Relaxed structures: Ti3Mo3Ge2Si

In Ti3Mo3Ge2Si, every Ti atom was replaced by V, Nb or Ta. Each began in the structure of Ti3Mo3Ge2Si, and the atoms and the lattice relaxed within its symmetry.

Ti3Mo3Ge2Si (P-62m), relaxed in LDA (VASP):
{"group": "P-62m", "cell": {"a": 6.925, "c": 3.22}, "sites": [["Ge", "2d", "1/3", "2/3", 0.5], ["Mo", "3g", 0, 0.7389, 0.5], ["Si", "1a", 0, 0, 0], ["Ti", "3f", 0, 0.3821, 0]]}

Ti3Mo3Ge2Si (P-62m), relaxed in MS-PBEl (VASP):
{"group": "P-62m", "cell": {"a": 6.997, "c": 3.265}, "sites": [["Ge", "2d", "1/3", "2/3", 0.5], ["Mo", "3g", 0, 0.7389, 0.5], ["Si", "1a", 0, 0, 0], ["Ti", "3f", 0, 0.3841, 0]]}

Ti3Mo3Ge2Si (P-62m), relaxed in r2SCAN+SOC (our DFT code):
{"group": "P-62m", "cell": {"a": 6.997, "c": 3.27}, "sites": [["Ge", "2d", "1/3", "2/3", 0.5], ["Mo", "3g", 0, 0.7397, 0.5], ["Si", "1a", 0, 0, 0], ["Ti", "3f", 0, 0.3815, 0]]}

Ti3Mo3Ge2Si (P-62m), relaxed in HSE06 (our DFT code):
{"group": "P-62m", "cell": {"a": 6.981, "c": 3.249}, "sites": [["Ge", "2d", "1/3", "2/3", 0.5], ["Mo", "3g", 0, 0.7393, 0.5], ["Si", "1a", 0, 0, 0], ["Ti", "3f", 0, 0.3782, 0]]}

Ti3Mo3Ge2Si (P-62m), relaxed in HSE12s (our DFT code):
{"group": "P-62m", "cell": {"a": 6.967, "c": 3.246}, "sites": [["Ge", "2d", "1/3", "2/3", 0.5], ["Mo", "3g", 0, 0.7392, 0.5], ["Si", "1a", 0, 0, 0], ["Ti", "3f", 0, 0.378, 0]]}

V3Mo3Ge2Si (P-62m), relaxed in PBEsol (our DFT code):
{"group": "P-62m", "cell": {"a": 6.871, "c": 3.115}, "sites": [["Ge", "2d", "1/3", "2/3", 0.5], ["Mo", "3g", 0, 0.7356, 0.5], ["Si", "1a", 0, 0, 0], ["V", "3f", 0, 0.3928, 0]]}

V3Mo3Ge2Si (P-62m), relaxed in LDA (VASP):
{"group": "P-62m", "cell": {"a": 6.843, "c": 3.095}, "sites": [["Ge", "2d", "1/3", "2/3", 0.5], ["Mo", "3g", 0, 0.7354, 0.5], ["Si", "1a", 0, 0, 0], ["V", "3f", 0, 0.3927, 0]]}

V3Mo3Ge2Si (P-62m), relaxed in r2SCAN+SOC (our DFT code):
{"group": "P-62m", "cell": {"a": 6.875, "c": 3.164}, "sites": [["Ge", "2d", "1/3", "2/3", 0.5], ["Mo", "3g", 0, 0.7366, 0.5], ["Si", "1a", 0, 0, 0], ["V", "3f", 0, 0.3951, 0]]}

V3Mo3Ge2Si (P-62m), relaxed in HSE06 (our DFT code):
{"group": "P-62m", "cell": {"a": 6.817, "c": 3.175}, "sites": [["Ge", "2d", "1/3", "2/3", 0.5], ["Mo", "3g", 0, 0.7367, 0.5], ["Si", "1a", 0, 0, 0], ["V", "3f", 0, 0.3981, 0]]}

V3Mo3Ge2Si (P-62m), relaxed in HSE12s (our DFT code):
{"group": "P-62m", "cell": {"a": 6.789, "c": 3.184}, "sites": [["Ge", "2d", "1/3", "2/3", 0.5], ["Mo", "3g", 0, 0.7365, 0.5], ["Si", "1a", 0, 0, 0], ["V", "3f", 0, 0.4, 0]]}

Nb3Mo3Ge2Si (P-62m), relaxed in PBEsol (our DFT code):
{"group": "P-62m", "cell": {"a": 6.97, "c": 3.309}, "sites": [["Ge", "2d", "1/3", "2/3", 0.5], ["Mo", "3g", 0, 0.7437, 0.5], ["Nb", "3f", 0, 0.3974, 0], ["Si", "1a", 0, 0, 0]]}

Nb3Mo3Ge2Si (P-62m), relaxed in LDA (VASP):
{"group": "P-62m", "cell": {"a": 6.949, "c": 3.302}, "sites": [["Ge", "2d", "1/3", "2/3", 0.5], ["Mo", "3g", 0, 0.7442, 0.5], ["Nb", "3f", 0, 0.3975, 0], ["Si", "1a", 0, 0, 0]]}

Nb3Mo3Ge2Si (P-62m), relaxed in r2SCAN+SOC (our DFT code):
{"group": "P-62m", "cell": {"a": 7.001, "c": 3.339}, "sites": [["Ge", "2d", "1/3", "2/3", 0.5], ["Mo", "3g", 0, 0.7441, 0.5], ["Nb", "3f", 0, 0.3979, 0], ["Si", "1a", 0, 0, 0]]}

Nb3Mo3Ge2Si (P-62m), relaxed in HSE06 (our DFT code):
{"group": "P-62m", "cell": {"a": 6.972, "c": 3.321}, "sites": [["Ge", "2d", "1/3", "2/3", 0.5], ["Mo", "3g", 0, 0.7437, 0.5], ["Nb", "3f", 0, 0.3972, 0], ["Si", "1a", 0, 0, 0]]}

Nb3Mo3Ge2Si (P-62m), relaxed in HSE12s (our DFT code):
{"group": "P-62m", "cell": {"a": 6.96, "c": 3.317}, "sites": [["Ge", "2d", "1/3", "2/3", 0.5], ["Mo", "3g", 0, 0.7436, 0.5], ["Nb", "3f", 0, 0.397, 0], ["Si", "1a", 0, 0, 0]]}

Ta3Mo3Ge2Si (P-62m), relaxed in PBEsol (our DFT code):
{"group": "P-62m", "cell": {"a": 6.97, "c": 3.293}, "sites": [["Ge", "2d", "1/3", "2/3", 0.5], ["Mo", "3g", 0, 0.743, 0.5], ["Si", "1a", 0, 0, 0], ["Ta", "3f", 0, 0.3959, 0]]}

Ta3Mo3Ge2Si (P-62m), relaxed in LDA (VASP):
{"group": "P-62m", "cell": {"a": 6.944, "c": 3.277}, "sites": [["Ge", "2d", "1/3", "2/3", 0.5], ["Mo", "3g", 0, 0.7431, 0.5], ["Si", "1a", 0, 0, 0], ["Ta", "3f", 0, 0.3956, 0]]}

Ta3Mo3Ge2Si (P-62m), relaxed in MS-PBEl (VASP):
{"group": "P-62m", "cell": {"a": 6.992, "c": 3.302}, "sites": [["Ge", "2d", "1/3", "2/3", 0.5], ["Mo", "3g", 0, 0.7426, 0.5], ["Si", "1a", 0, 0, 0], ["Ta", "3f", 0, 0.3957, 0]]}

Ta3Mo3Ge2Si (P-62m), relaxed in r2SCAN+SOC (our DFT code):
{"group": "P-62m", "cell": {"a": 6.995, "c": 3.315}, "sites": [["Ge", "2d", "1/3", "2/3", 0.5], ["Mo", "3g", 0, 0.7432, 0.5], ["Si", "1a", 0, 0, 0], ["Ta", "3f", 0, 0.3963, 0]]}

Ta3Mo3Ge2Si (P-62m), relaxed in HSE06 (our DFT code):
{"group": "P-62m", "cell": {"a": 6.975, "c": 3.307}, "sites": [["Ge", "2d", "1/3", "2/3", 0.5], ["Mo", "3g", 0, 0.7431, 0.5], ["Si", "1a", 0, 0, 0], ["Ta", "3f", 0, 0.3957, 0]]}

Ta3Mo3Ge2Si (P-62m), relaxed in HSE12s (our DFT code):
{"group": "P-62m", "cell": {"a": 6.964, "c": 3.304}, "sites": [["Ge", "2d", "1/3", "2/3", 0.5], ["Mo", "3g", 0, 0.7431, 0.5], ["Si", "1a", 0, 0, 0], ["Ta", "3f", 0, 0.3955, 0]]}

V3Mo3Ge2Si (P-62m), held on the lattice of Ti3Mo3Ge2Si, relaxed in r2SCAN (our DFT code):
{"group": "P-62m", "cell": {"a": 6.997, "c": 3.271}, "sites": [["Ge", "2d", "1/3", "2/3", 0.5], ["Mo", "3g", 0, 0.7387, 0.5], ["Si", "1a", 0, 0, 0], ["V", "3f", 0, 0.3944, 0]]}

V3Mo3Ge2Si (P-62m), held on the lattice of Ti3Mo3Ge2Si, relaxed in PBEsol (our DFT code):
{"group": "P-62m", "cell": {"a": 6.961, "c": 3.242}, "sites": [["Ge", "2d", "1/3", "2/3", 0.5], ["Mo", "3g", 0, 0.7385, 0.5], ["Si", "1a", 0, 0, 0], ["V", "3f", 0, 0.3928, 0]]}

V3Mo3Ge2Si (P-62m), held on the lattice of Ti3Mo3Ge2Si, relaxed in LDA (VASP):
{"group": "P-62m", "cell": {"a": 6.925, "c": 3.22}, "sites": [["Ge", "2d", "1/3", "2/3", 0.5], ["Mo", "3g", 0, 0.7383, 0.5], ["Si", "1a", 0, 0, 0], ["V", "3f", 0, 0.3928, 0]]}

V3Mo3Ge2Si (P-62m), held on the lattice of Ti3Mo3Ge2Si, relaxed in r2SCAN+SOC (our DFT code):
{"group": "P-62m", "cell": {"a": 6.998, "c": 3.27}, "sites": [["Ge", "2d", "1/3", "2/3", 0.5], ["Mo", "3g", 0, 0.7387, 0.5], ["Si", "1a", 0, 0, 0], ["V", "3f", 0, 0.3945, 0]]}

V3Mo3Ge2Si (P-62m), held on the lattice of Ti3Mo3Ge2Si, relaxed in HSE06 (our DFT code):
{"group": "P-62m", "cell": {"a": 6.981, "c": 3.249}, "sites": [["Ge", "2d", "1/3", "2/3", 0.5], ["Mo", "3g", 0, 0.7373, 0.5], ["Si", "1a", 0, 0, 0], ["V", "3f", 0, 0.398, 0]]}

V3Mo3Ge2Si (P-62m), held on the lattice of Ti3Mo3Ge2Si, relaxed in HSE12s (our DFT code):
{"group": "P-62m", "cell": {"a": 6.968, "c": 3.246}, "sites": [["Ge", "2d", "1/3", "2/3", 0.5], ["Mo", "3g", 0, 0.7364, 0.5], ["Si", "1a", 0, 0, 0], ["V", "3f", 0, 0.4001, 0]]}
